Relaxed structures from a DFT study of interstitial C in SiGe (F-43m); an ordered alloy

They can include metastable forms, forms that only their symmetry keeps from distorting, and reference structures, such as a clean host or a free molecule. Many lattices were held, and may come from another functional. Learned potentials proposed many of the starting structures, and made any amorphous part.

A supercell with the defect (1 C, 32 Ge and 32 Si atoms, charge -1, net moment 1 μB), relaxed in r2SCAN:
65
Lattice="-0.0001 0 -11.0936 11.0935 0 0.0001 0 -11.0935 0" pbc="T T T"
Ge 2.773 -8.347 -11.063
Ge 5.535 -5.552 -11.09
Ge 2.838 -2.627 -10.955
Si 1.154 -9.592 -9.795
Si 6.983 -9.678 -9.75
Si 4.17 -6.949 -9.686
Si 9.662 -6.849 -9.731
Si 6.938 -4.179 -9.715
Si 1.415 -4.127 -9.697
Si 9.679 -1.393 -9.71
Si 4.365 -1.226 -9.548
C 3.902 0.001 -8.357
Ge 5.638 -8.286 -8.333
Ge 10.974 -8.229 -8.337
Ge 2.774 -5.553 -8.315
Ge 8.301 -5.528 -8.307
Ge 5.601 -2.82 -8.309
Ge 11.017 -2.84 -8.328
Ge 8.303 -0.003 -8.315
Ge 2.06 -10.868 -8.082
Si 4.403 -9.906 -7.132
Si 1.398 -6.977 -6.953
Si 9.676 -9.698 -6.931
Si 6.948 -6.901 -6.93
Si 4.162 -4.156 -6.941
Si 9.692 -4.204 -6.914
Si 6.96 -1.423 -6.903
Si 1.157 -1.494 -6.824
Ge 2.839 -8.491 -5.73
Ge 2.775 -2.758 -5.562
Ge 8.311 -8.308 -5.532
Ge 0.035 -5.573 -5.547
Ge 5.529 -5.554 -5.539
Ge 8.338 -2.803 -5.516
Ge 5.61 -0.02 -5.492
Ge 10.989 -0.014 -5.478
Si 1.411 -9.735 -4.223
Si 4.12 -6.981 -4.22
Si 9.721 -6.935 -4.159
Si 1.4 -4.158 -4.161
Si 6.918 -4.173 -4.154
Si 4.16 -1.381 -4.162
Si 6.939 -9.691 -4.131
Si 9.663 -1.398 -4.102
Ge 8.308 -11.089 -2.763
Ge 0.049 -8.328 -2.807
Ge 5.519 -8.313 -2.776
Ge 2.791 -5.541 -2.761
Ge 8.325 -5.55 -2.773
Ge 0.021 -2.771 -2.756
Ge 5.537 -2.778 -2.768
Ge 2.771 -0.001 -2.773
Si 4.164 -9.725 -1.374
Si 9.702 -9.686 -1.442
Si 1.406 -6.941 -1.38
Si 6.914 -6.928 -1.401
Si 9.716 -4.159 -1.389
Si 1.404 -1.381 -1.357
Si 6.947 -1.386 -1.414
Si 4.145 -4.102 -1.322
Ge 11.018 -0.01 -0.058
Ge 5.622 -11.091 -0.036
Ge 8.349 -8.288 -0.036
Ge 0.032 -5.521 -0.002
Ge 8.311 -2.786 -0.01

A supercell with the defect (1 C, 32 Ge and 32 Si atoms, charge -1, net moment 1 μB), relaxed in HSE06:
65
Lattice="-0.0001 0 -11.0936 11.0935 0 0.0001 0 -11.0935 0" pbc="T T T"
Ge 2.773 -8.349 -11.06
Ge 5.535 -5.552 -11.09
Ge 2.839 -2.623 -10.95
Si 1.148 -9.593 -9.797
Si 6.982 -9.677 -9.75
Si 4.169 -6.949 -9.687
Si 9.662 -6.851 -9.731
Si 6.935 -4.177 -9.715
Si 1.414 -4.127 -9.698
Si 9.678 -1.393 -9.71
Si 4.359 -1.218 -9.542
C 3.89 -11.079 -8.358
Ge 5.642 -8.283 -8.332
Ge 10.974 -8.231 -8.335
Ge 2.774 -5.553 -8.315
Ge 8.301 -5.527 -8.311
Ge 5.598 -2.815 -8.31
Ge 11.015 -2.844 -8.329
Ge 8.303 -0.003 -8.315
Ge 2.055 -10.867 -8.08
Si 4.413 -9.905 -7.133
Si 1.4 -6.979 -6.954
Si 9.679 -9.701 -6.931
Si 6.952 -6.899 -6.928
Si 4.162 -4.156 -6.942
Si 9.69 -4.206 -6.914
Si 6.96 -1.421 -6.905
Si 1.154 -1.499 -6.824
Ge 2.843 -8.498 -5.736
Ge 2.775 -2.76 -5.561
Ge 8.314 -8.31 -5.532
Ge 0.037 -5.575 -5.547
Ge 5.531 -5.554 -5.538
Ge 8.336 -2.802 -5.518
Ge 5.614 -0.02 -5.49
Ge 10.991 -0.015 -5.476
Si 1.413 -9.736 -4.225
Si 4.121 -6.984 -4.223
Si 9.722 -6.936 -4.159
Si 1.4 -4.158 -4.161
Si 6.918 -4.172 -4.154
Si 4.16 -1.381 -4.163
Si 6.94 -9.69 -4.13
Si 9.662 -1.399 -4.101
Ge 8.307 -11.088 -2.763
Ge 0.052 -8.328 -2.808
Ge 5.519 -8.313 -2.776
Ge 8.325 -5.55 -2.773
Ge 2.791 -5.543 -2.762
Ge 0.022 -2.773 -2.756
Ge 5.537 -2.778 -2.767
Ge 2.772 -0.001 -2.772
Si 4.164 -9.724 -1.373
Si 9.702 -9.685 -1.444
Si 1.407 -6.942 -1.379
Si 6.914 -6.927 -1.401
Si 9.716 -4.159 -1.388
Si 1.404 -1.381 -1.357
Si 6.947 -1.387 -1.414
Si 4.143 -4.1 -1.322
Ge 11.016 -0.011 -0.06
Ge 5.62 -11.092 -0.033
Ge 8.35 -8.29 -0.036
Ge 0.033 -5.523 -0.002
Ge 8.311 -2.786 -0.01

A supercell with the defect (1 C, 32 Ge and 32 Si atoms, charge -1, net moment 1 μB), relaxed in PBEsol:
65
Lattice="-0.0001 0 -11.0936 11.0935 0 0.0001 0 -11.0935 0" pbc="T T T"
Ge 2.779 -8.346 -11.062
Ge 5.536 -5.554 -11.091
Ge 2.842 -2.627 -10.958
Si 6.984 -9.679 -9.752
Si 1.153 -9.58 -9.793
Si 4.171 -6.947 -9.684
Si 9.656 -6.844 -9.737
Si 6.936 -4.177 -9.72
Si 1.419 -4.127 -9.703
Si 9.678 -1.392 -9.706
Si 4.359 -1.233 -9.554
C 3.894 0 -8.357
Ge 5.648 -8.278 -8.335
Ge 10.965 -8.221 -8.333
Ge 2.772 -5.553 -8.313
Ge 8.304 -5.52 -8.307
Ge 5.597 -2.823 -8.309
Ge 11.021 -2.842 -8.334
Ge 8.3 -0.003 -8.312
Ge 2.054 -10.843 -8.052
Si 4.42 -9.904 -7.134
Si 1.395 -6.977 -6.952
Si 9.68 -9.7 -6.932
Si 6.956 -6.894 -6.927
Si 4.162 -4.161 -6.94
Si 9.695 -4.201 -6.911
Si 6.952 -1.42 -6.905
Si 1.156 -1.503 -6.814
Ge 2.835 -8.511 -5.754
Ge 2.781 -2.764 -5.558
Ge 8.315 -8.31 -5.531
Ge 0.038 -5.573 -5.543
Ge 5.527 -5.559 -5.536
Ge 8.332 -2.802 -5.519
Ge 5.61 -0.021 -5.482
Ge 10.986 -0.015 -5.473
Si 1.414 -9.739 -4.23
Si 4.104 -6.989 -4.235
Si 9.722 -6.936 -4.157
Si 1.401 -4.158 -4.16
Si 6.916 -4.176 -4.155
Si 4.158 -1.384 -4.158
Si 6.94 -9.684 -4.127
Si 9.656 -1.401 -4.102
Ge 8.312 -11.087 -2.758
Ge 0.06 -8.326 -2.811
Ge 5.51 -8.309 -2.782
Ge 8.324 -5.551 -2.773
Ge 2.793 -5.543 -2.76
Ge 0.02 -2.773 -2.758
Ge 5.539 -2.781 -2.767
Ge 2.769 -0.001 -2.771
Si 4.164 -9.724 -1.375
Si 9.713 -9.682 -1.442
Si 1.41 -6.941 -1.377
Si 6.909 -6.929 -1.405
Si 9.715 -4.159 -1.389
Si 1.403 -1.384 -1.358
Si 6.948 -1.386 -1.414
Si 4.144 -4.102 -1.322
Ge 11.023 -0.016 -0.054
Ge 5.62 -11.091 -0.036
Ge 8.349 -8.289 -0.042
Ge 0.033 -5.521 -0.004
Ge 8.313 -2.785 -0.01

A supercell with the defect (1 C, 32 Ge and 32 Si atoms, charge -1, net moment 1 μB), relaxed in RPBE:
65
Lattice="-0.0001 0 -11.0936 11.0935 0 0.0001 0 -11.0935 0" pbc="T T T"
Ge 2.781 -8.349 -11.06
Ge 5.534 -5.553 -11.092
Ge 2.841 -2.625 -10.955
Si 6.983 -9.677 -9.752
Si 1.149 -9.582 -9.799
Si 4.171 -6.947 -9.684
Si 9.656 -6.843 -9.738
Si 6.936 -4.177 -9.72
Si 1.419 -4.128 -9.703
Si 9.678 -1.392 -9.707
Si 4.353 -1.231 -9.554
C 3.892 -11.089 -8.361
Ge 5.647 -8.277 -8.332
Ge 10.966 -8.22 -8.336
Ge 2.772 -5.553 -8.314
Ge 8.302 -5.52 -8.307
Ge 5.596 -2.821 -8.311
Ge 11.019 -2.844 -8.336
Ge 8.3 -0.002 -8.313
Ge 2.045 -10.835 -8.046
Si 4.415 -9.904 -7.134
Si 1.398 -6.98 -6.952
Si 9.682 -9.701 -6.932
Si 6.955 -6.894 -6.923
Si 4.163 -4.161 -6.94
Si 9.698 -4.204 -6.91
Si 6.955 -1.422 -6.905
Si 1.154 -1.506 -6.815
Ge 2.839 -8.51 -5.75
Ge 2.781 -2.762 -5.56
Ge 8.316 -8.31 -5.532
Ge 0.041 -5.574 -5.543
Ge 5.525 -5.559 -5.534
Ge 8.334 -2.803 -5.519
Ge 5.612 -0.02 -5.483
Ge 10.986 -0.016 -5.471
Si 1.415 -9.738 -4.229
Si 4.103 -6.989 -4.232
Si 9.724 -6.936 -4.157
Si 1.403 -4.158 -4.16
Si 6.916 -4.175 -4.154
Si 4.159 -1.383 -4.158
Si 6.941 -9.684 -4.127
Si 9.656 -1.403 -4.098
Ge 8.309 -11.086 -2.759
Ge 0.061 -8.326 -2.811
Ge 5.51 -8.308 -2.782
Ge 8.325 -5.55 -2.774
Ge 2.795 -5.543 -2.76
Ge 0.022 -2.774 -2.758
Ge 5.537 -2.781 -2.767
Ge 2.769 -0.001 -2.772
Si 4.166 -9.726 -1.375
Si 9.711 -9.681 -1.444
Si 1.413 -6.943 -1.377
Si 6.909 -6.928 -1.405
Si 9.716 -4.16 -1.389
Si 1.405 -1.386 -1.358
Si 6.948 -1.388 -1.414
Si 4.141 -4.101 -1.321
Ge 11.021 -0.017 -0.058
Ge 8.349 -8.288 -0.042
Ge 0.036 -5.522 -0.006
Ge 8.313 -2.785 -0.01
Ge 5.619 0.001 -0.035
